Relaxed crystal structures

NbTeI3 (P2/c), relaxed in r2SCAN+D3:
{"group": "P2/c", "cell": {"a": 7.176, "b": 7.481, "c": 13.529, "beta": 98.51}, "sites": [["Nb", "4g", 0.0655, 0.1435, 0.1532], ["Te", "4g", 0.1756, 0.4139, 0.3021], ["I", "4g", 0.1508, 0.1878, 0.5444], ["I", "4g", 0.2588, 0.0631, 0.8071], ["I", "4g", 0.3637, 0.2949, 0.071]]}

Hg3Te2I2 (I213), relaxed in r2SCAN+D3:
{"group": "I2_13", "cell": {"a": 10.024}, "sites": [["Hg", "12b", 0.302, 0, 0.25], ["Te", "8a", 0.2676, 0.2676, 0.2676], ["I", "8a", 0.0067, 0.0067, 0.0067]]}

RhTeI (C2/m), relaxed in r2SCAN+D3:
{"group": "C2/m", "cell": {"a": 14.18, "b": 3.868, "c": 6.967, "beta": 118.94}, "sites": [["Rh", "4i", 0.2494, 0, 0.7562], ["Te", "4i", 0.1451, 0, 0.9754], ["I", "4i", 0.375, 0, 0.5483]]}

IrTeI (F-43m), relaxed in r2SCAN+D3:
{"group": "F-43m", "cell": {"a": 11.214}, "sites": [["Ir", "16e", 0.6218, 0.6218, 0.6218], ["Te", "16e", 0.3905, 0.3905, 0.3905], ["I", "16e", 0.8688, 0.8688, 0.8688]]}

Ir2TeI4 (P-1), relaxed in r2SCAN+D3:
{"group": "P-1", "cell": {"a": 6.868, "b": 10.472, "c": 6.796, "alpha": 102.41, "beta": 99.78, "gamma": 109.73}, "sites": [["Ir", "2i", 0.1961, 0.9025, 0.0002], ["Ir", "2i", 0.3977, 0.2974, 0.0008], ["Te", "2i", 0.1886, 0.1409, 0.2109], ["I", "2i", 0.6006, 0.9439, 0.2234], ["I", "2i", 0.9916, 0.7589, 0.2316], ["I", "2i", 0.7768, 0.3368, 0.2417], ["I", "2i", 0.4097, 0.5409, 0.2363]]}

AuTe2I (Pmma), relaxed in r2SCAN+D3:
{"group": "Pmma", "cell": {"a": 12.763, "b": 4.076, "c": 4.768}, "sites": [["Au", "2a", 0, 0, 0], ["Te", "4j", 0.0809, 0.5, 0.3037], ["I", "2e", 0.25, 0, 0.7697]]}

Hg2TeI (Cmcm), relaxed in r2SCAN+D3:
{"group": "Cmcm", "cell": {"a": 21.781, "b": 7.134, "c": 7.37}, "sites": [["Hg", "8e", 0.1801, 0, 0], ["Hg", "8g", 0.0603, 0.304, 0.25], ["Te", "8g", 0.1884, 0.2757, 0.25], ["I", "8g", 0.0888, 0.7621, 0.25]]}

AuTeI (P21/c), relaxed in r2SCAN+D3:
{"group": "P2_1/c", "cell": {"a": 7.304, "b": 7.701, "c": 7.313, "beta": 105.72}, "sites": [["Au", "4e", 0.0333, 0.3632, 0.2674], ["Te", "4e", 0.8259, 0.1354, 1.0138], ["I", "4e", 0.3225, 0.0881, 0.6086]]}

Hg3Te2I2 (Imma), relaxed in r2SCAN+D3:
{"group": "Imma", "cell": {"a": 19.347, "b": 7.395, "c": 7.133}, "sites": [["Hg", "8f", 0.1408, 0, 0], ["Hg", "4e", 0, 0.25, 0.323], ["Te", "8i", 0.1383, 0.25, 0.2744], ["I", "4e", 0, 0.25, 0.7551], ["I", "4d", 0.25, 0.25, 0.75]]}

Ir2TeI4 (Cm), relaxed in r2SCAN+D3:
{"group": "Cm", "cell": {"a": 6.828, "b": 19.733, "c": 6.434, "beta": 90.3}, "sites": [["Ir", "4b", 0.4978, 0.1013, 0.0006], ["Ir", "4b", 0, 0.2014, 0], ["Te", "4b", 0.3317, 0.2002, 0.2097], ["I", "2a", 0.3528, 0, 0.2264], ["I", "4b", 0.8228, 0.1086, 0.2367], ["I", "2a", 0.6667, 0, 0.7636], ["I", "4b", 0.1767, 0.1024, 0.7629], ["I", "4b", 0.6539, 0.2005, 0.7758]]}
